Relaxed structures: Fm-3m TbTe(100) on C2/m CuAl(001)

4 cells of TbTe(100) on 3 of CuAl(001), with [01-1] along [1-30]; the film is strained by −0.9% and −2.9% in the plane and +0.6% along its normal. The learned potential PET-MAD placed the film on the substrate, for up to three pairs of terminations. DFT then relaxed up to 6 Å on each side of the interface, with the rest of the substrate held and the rest of the film rigid, and the same atoms of each slab alone.

The interface (45 Al, 45 Cu, 16 Tb and 16 Te atoms), relaxed in r2SCAN+rVV10:
122
Lattice="6.0933 5.966 0 -6.0933 5.966 0 0 0 40.96" pbc="T T F"
Cu -0.007 0.29 6.725
Cu -2.038 6.256 6.725
Cu 2.024 6.256 6.725
Al -4.069 7.652 6.719
Al -0.007 7.652 6.719
Al 4.055 7.652 6.719
Al -4.068 4.882 6.865
Al -0.006 4.882 6.865
Al 4.056 4.882 6.865
Cu -0.005 2.494 7.87
Cu -2.036 4.038 7.916
Cu 2.026 4.038 7.916
Cu -2.036 8.46 7.87
Cu 2.026 8.46 7.87
Cu -0.005 10.004 7.916
Al 0 0.186 9.212
Al -2.031 6.152 9.212
Al 2.031 6.152 9.212
Al -2.032 2.207 9.457
Al 2.03 2.207 9.457
Al -0.001 8.173 9.457
Al -4.066 4.18 9.703
Al -0.004 4.18 9.703
Al 4.058 4.18 9.703
Cu -4.064 6.29 10.918
Cu -0.002 6.29 10.918
Cu 4.061 6.29 10.918
Cu -0.001 1.933 10.951
Cu -2.033 7.899 10.951
Cu 2.03 7.899 10.951
Cu -4.062 4.128 12.233
Cu 0 4.128 12.233
Cu 4.062 4.128 12.233
Al -2.031 5.571 12.207
Al 2.031 5.571 12.207
Al 0 11.537 12.207
Al -2.031 2.684 12.258
Al 2.031 2.684 12.258
Al 0 8.65 12.258
Cu -4.062 6.315 13.511
Cu 0 6.315 13.511
Cu 4.062 6.315 13.511
Cu 0 1.987 13.578
Cu -2.031 7.953 13.578
Cu 2.031 7.953 13.578
Al -4.062 4.069 14.822
Al 0 4.069 14.822
Al 4.062 4.069 14.822
Al 0 0.113 15.038
Al -2.031 6.079 15.038
Al 2.031 6.079 15.038
Al -2.031 2.123 15.253
Al 2.031 2.123 15.253
Al 0 8.088 15.253
Cu -2.031 4.204 16.497
Cu 2.031 4.204 16.497
Cu 0 10.17 16.497
Cu -4.062 5.842 16.565
Cu 0 5.842 16.565
Cu 4.062 5.842 16.565
Cu -2.03 2.062 17.834
Al 2.028 9.489 17.83
Al -0.016 0.619 17.877
Cu 2.025 2.083 17.866
Al 0.012 3.539 17.878
Al -2.024 6.578 17.881
Al 2.042 6.578 17.881
Cu 0.007 8.027 17.851
Al -2.038 9.481 17.853
Cu -2.028 4.238 19.114
Cu -4.083 5.907 19.127
Cu -0.019 10.21 19.084
Cu 2.048 4.248 19.181
Cu 0.041 5.883 19.164
Cu 4.041 5.87 19.22
Al 2.012 2.023 20.496
Al 0.044 7.937 20.496
Al 4.04 7.956 20.454
Al -4.108 4.083 20.65
Al -0.031 0.059 20.822
Al 0.064 4.191 20.843
Al -2.022 6.045 20.763
Al 4.082 4.107 20.852
Al 2.062 6.018 21.055
Cu -2.056 3.88 21.892
Cu -0.105 2.174 22.095
Cu -1.983 8.041 22.056
Cu 2.139 8.173 22.134
Cu 0.017 9.774 22.11
Cu 2.13 3.8 22.255
Tb -4.172 6.094 23.093
Tb 1.668 6.09 24.282
Te -1.424 6.414 24.424
Te 4.704 6.388 24.419
Te 1.329 9.252 24.44
Tb -1.778 9.452 24.547
Te 1.306 2.985 24.552
Tb -1.728 3.371 24.587
Tb 4.43 6.333 27.402
Tb 1.507 3.402 27.472
Tb -1.672 6.349 27.452
Tb 1.492 9.351 27.454
Te 1.395 6.373 27.552
Te -1.553 9.326 27.746
Te -1.568 3.359 27.751
Te -4.689 6.363 27.79
Te 1.45 3.361 30.519
Te -1.596 6.344 30.519
Te 4.497 6.344 30.519
Te 1.45 9.327 30.519
Tb -1.594 3.358 31.189
Tb -4.641 6.341 31.189
Tb 1.453 6.341 31.189
Tb -1.594 9.324 31.189
Tb 1.448 3.362 33.521
Tb -1.598 6.345 33.521
Tb 4.495 6.345 33.521
Tb 1.448 9.328 33.521
Te -1.597 3.363 34.298
Te -4.644 6.346 34.298
Te 1.45 6.346 34.298
Te -1.597 9.329 34.298

The strained slab of Fm-3m TbTe(100) alone (16 Tb and 16 Te atoms), relaxed in r2SCAN+rVV10:
32
Lattice="6.0933 5.966 0 -6.0933 5.966 0 0 0 24" pbc="T T F"
Te 1.448 3.363 6.917
Te -1.599 6.346 6.917
Te 4.495 6.346 6.917
Te 1.448 9.329 6.917
Tb -1.599 3.363 7.694
Tb -4.645 6.346 7.694
Tb 1.448 6.346 7.694
Tb -1.599 9.329 7.694
Tb 1.448 3.363 10.052
Tb -1.598 6.346 10.052
Tb 4.495 6.346 10.052
Tb 1.448 9.329 10.052
Te -1.598 3.363 10.721
Te -4.645 6.346 10.721
Te 1.448 6.346 10.721
Te -1.598 9.329 10.721
Te 1.445 3.365 13.313
Te -1.601 6.348 13.313
Te 4.492 6.348 13.313
Te 1.445 9.331 13.313
Tb -1.599 3.362 13.983
Tb -4.646 6.345 13.983
Tb 1.448 6.345 13.983
Tb -1.599 9.328 13.983
Tb 1.443 3.366 16.314
Tb -1.603 6.349 16.314
Tb 4.49 6.349 16.314
Tb 1.443 9.332 16.314
Te -1.602 3.367 17.091
Te -4.649 6.35 17.091
Te 1.445 6.35 17.091
Te -1.602 9.333 17.091

The interface (45 Al, 45 Cu, 16 Tb and 16 Te atoms), relaxed in r2SCAN+rVV10:
122
Lattice="6.0933 5.966 0 -6.0933 5.966 0 0 0 40.96" pbc="T T F"
Al -0.003 0.045 6.587
Al -2.037 2.29 6.596
Al 2.025 2.29 6.596
Al -2.034 6.011 6.587
Al 2.028 6.011 6.587
Al -0.006 8.256 6.596
Al -4.069 4.137 6.952
Al -0.007 4.137 6.952
Al 4.056 4.137 6.952
Cu -0.003 1.963 8.188
Cu -4.064 6.32 8.151
Cu -0.002 6.32 8.151
Cu 4.061 6.32 8.151
Cu -2.034 7.929 8.188
Cu 2.028 7.929 8.188
Al -2.033 2.708 9.497
Al 2.029 2.708 9.497
Cu -4.066 4.15 9.528
Cu -0.004 4.15 9.528
Cu 4.058 4.15 9.528
Al -2.033 5.584 9.462
Al 2.029 5.584 9.462
Al -0.002 8.674 9.497
Al -0.002 11.55 9.462
Cu -0.002 1.979 10.811
Cu -4.064 6.332 10.787
Cu -0.002 6.332 10.787
Cu 4.06 6.332 10.787
Cu -2.033 7.945 10.811
Cu 2.029 7.945 10.811
Al -4.062 4.069 12.058
Al 0 4.069 12.058
Al 4.062 4.069 12.058
Al 0 0.113 12.274
Al -2.031 6.079 12.274
Al 2.031 6.079 12.274
Al -2.031 2.123 12.489
Al 2.031 2.123 12.489
Al 0 8.088 12.489
Cu -2.031 4.204 13.733
Cu 2.031 4.204 13.733
Cu 0 10.17 13.733
Cu -4.062 5.842 13.801
Cu 0 5.842 13.801
Cu 4.062 5.842 13.801
Al 0 0.62 15.105
Cu -2.031 2.064 15.079
Cu 2.031 2.064 15.079
Al 0 3.508 15.053
Al -2.031 6.586 15.105
Al 2.031 6.586 15.105
Cu 0 8.03 15.079
Al -2.031 9.474 15.053
Al 2.031 9.474 15.053
Cu -2.031 4.252 16.357
Cu 2.031 4.252 16.357
Cu -4.062 5.889 16.424
Cu 0 5.889 16.424
Cu 4.062 5.889 16.424
Cu 0 10.218 16.357
Al -2.036 1.999 17.69
Al 2.041 2.002 17.684
Al 0.004 7.949 17.677
Al -4.041 4.009 17.886
Al 0.004 4.043 17.918
Al 4.046 4.019 17.897
Al 0.006 0.06 18.083
Al 2.039 6.017 18.143
Al -2.037 6.013 18.151
Cu 0 2.127 19.305
Cu 0.001 9.759 19.318
Cu -1.992 3.777 19.419
Cu 2.011 3.784 19.415
Cu -1.987 8.108 19.374
Cu 2.008 8.104 19.374
Cu -6.071 5.952 20.644
Al -4.035 4.489 20.674
Al 4.054 4.507 20.726
Al -4.035 7.418 20.651
Al 4.052 7.405 20.711
Cu -2.017 5.952 20.776
Cu 2.025 5.954 20.759
Al 0.008 4.519 20.941
Al 0.009 7.389 20.92
Cu 0.018 2.155 21.823
Cu 0.017 9.749 21.838
Cu -1.979 3.623 22.013
Cu 2.001 3.608 22.001
Cu -1.975 8.272 21.978
Cu 1.996 8.282 21.973
Tb -3.487 5.957 23.286
Tb 3.146 5.955 23.423
Tb 0.008 2.98 24.413
Tb 0.01 8.813 24.399
Te -3.036 3.033 24.512
Te -3.038 8.86 24.507
Te 0.116 5.905 24.616
Te 5.972 5.898 24.649
Te 0.033 2.927 27.606
Tb 0.049 5.916 27.627
Tb -3.013 8.897 27.617
Te 0.033 8.902 27.605
Tb 3.076 8.899 27.618
Tb 0.043 11.882 27.677
Te -3.003 5.916 27.914
Te 3.088 5.915 27.93
Te 0.031 5.915 30.664
Te -3.015 8.899 30.664
Te 3.078 8.899 30.664
Te 0.031 11.881 30.664
Tb 0.033 2.93 31.334
Tb -3.013 5.913 31.334
Tb 3.08 5.913 31.334
Tb 0.033 8.896 31.334
Tb 0.029 5.917 33.666
Tb -3.018 8.9 33.666
Tb 3.076 8.9 33.666
Tb 0.029 11.883 33.666
Te 0.03 2.935 34.443
Te -3.016 5.918 34.443
Te 3.077 5.918 34.443
Te 0.03 8.901 34.443

The interface (45 Al, 45 Cu, 16 Tb and 16 Te atoms), relaxed in r2SCAN+rVV10:
122
Lattice="6.0933 5.966 0 -6.0933 5.966 0 0 0 43.2" pbc="T T F"
Cu -0.001 2.421 7.466
Cu -2.035 4.031 7.513
Cu 2.027 4.031 7.513
Cu -2.032 8.387 7.466
Cu 2.03 8.387 7.466
Cu -0.004 9.997 7.513
Al -0.003 0.181 8.592
Al -2.034 6.147 8.592
Al 2.028 6.147 8.592
Al -2.033 2.011 8.664
Al 2.029 2.011 8.664
Al -0.002 7.977 8.664
Al -4.068 4.26 9.002
Al -0.006 4.26 9.002
Al 4.056 4.26 9.002
Cu -0.002 1.959 10.329
Cu -4.064 6.312 10.332
Cu -0.002 6.312 10.332
Cu 4.061 6.312 10.332
Cu -2.034 7.925 10.329
Cu 2.029 7.925 10.329
Al -2.032 2.704 11.605
Al 2.03 2.704 11.605
Cu -4.065 4.131 11.595
Cu -0.003 4.131 11.595
Cu 4.059 4.131 11.595
Al -2.031 5.558 11.553
Al 2.031 5.558 11.553
Al -0.001 8.67 11.605
Al 0 11.524 11.553
Cu 0 1.987 12.927
Cu -4.062 6.315 12.86
Cu 0 6.315 12.86
Cu 4.062 6.315 12.86
Cu -2.031 7.953 12.927
Cu 2.031 7.953 12.927
Al -4.062 4.069 14.171
Al 0 4.069 14.171
Al 4.062 4.069 14.171
Al 0 0.113 14.386
Al -2.031 6.079 14.386
Al 2.031 6.079 14.386
Al -2.031 2.123 14.602
Al 2.031 2.123 14.602
Al 0 8.088 14.602
Cu -2.031 4.204 15.846
Cu 2.031 4.204 15.846
Cu 0 10.17 15.846
Cu -4.062 5.842 15.914
Cu 0 5.842 15.914
Cu 4.062 5.842 15.914
Al 0 0.62 17.217
Cu -2.031 2.064 17.192
Cu 2.031 2.064 17.192
Al 0 3.508 17.166
Al -2.031 6.586 17.217
Al 2.031 6.586 17.217
Cu 0 8.03 17.192
Al -2.031 9.474 17.166
Al 2.031 9.474 17.166
Cu 2.032 4.196 18.498
Cu -2.034 4.273 18.478
Cu -4.062 5.862 18.51
Cu -0.017 5.881 18.524
Cu 4.08 5.881 18.524
Cu 0.004 10.24 18.478
Al -2.025 2.036 19.784
Al -4.06 7.874 19.8
Al -0.003 8.004 19.783
Al -0.027 3.98 20.005
Al -2.001 9.948 20.006
Al -4.061 4.1 20.083
Al 2.03 6.058 20.058
Al -1.948 5.979 20.376
Al 6.014 5.979 20.379
Cu 2.034 3.698 21.384
Cu 2.034 8.128 21.384
Cu -0.01 2.137 21.622
Cu -2.016 8.103 21.62
Cu -2.018 3.732 21.715
Cu -0.007 9.698 21.715
Cu 2.035 5.906 22.428
Al 0.109 4.525 22.732
Al 3.96 4.522 22.734
Al 0.1 7.295 22.657
Al 3.968 7.298 22.663
Al -4.059 7.479 22.849
Al -4.059 4.343 22.915
Cu -6.026 5.933 22.998
Cu -2.092 5.932 22.991
Tb -1.005 2.902 24.939
Tb -0.995 8.874 24.938
Tb 2.048 5.88 25.095
Tb -4.047 5.893 25.485
Te 2.047 2.947 25.976
Te -0.969 5.886 26.03
Te 5.064 5.886 26.032
Te 2.047 8.811 25.989
Te -4.036 5.867 28.877
Tb 2.051 2.89 29.037
Tb 2.051 8.841 29.042
Tb -0.983 5.864 29.052
Te 2.057 5.867 29.135
Tb 5.099 5.864 29.054
Te -0.994 2.882 29.278
Te -0.996 8.848 29.279
Te 2.052 2.885 32.068
Te -0.994 5.868 32.068
Te 5.099 5.868 32.068
Te 2.052 8.851 32.068
Tb -0.992 2.883 32.738
Tb -4.039 5.866 32.738
Tb 2.054 5.866 32.738
Tb -0.992 8.849 32.738
Tb 2.05 2.886 35.07
Tb -0.997 5.869 35.07
Tb 5.097 5.869 35.07
Tb 2.05 8.852 35.07
Te -0.995 2.888 35.847
Te -4.042 5.871 35.847
Te 2.052 5.871 35.847
Te -0.995 8.854 35.847
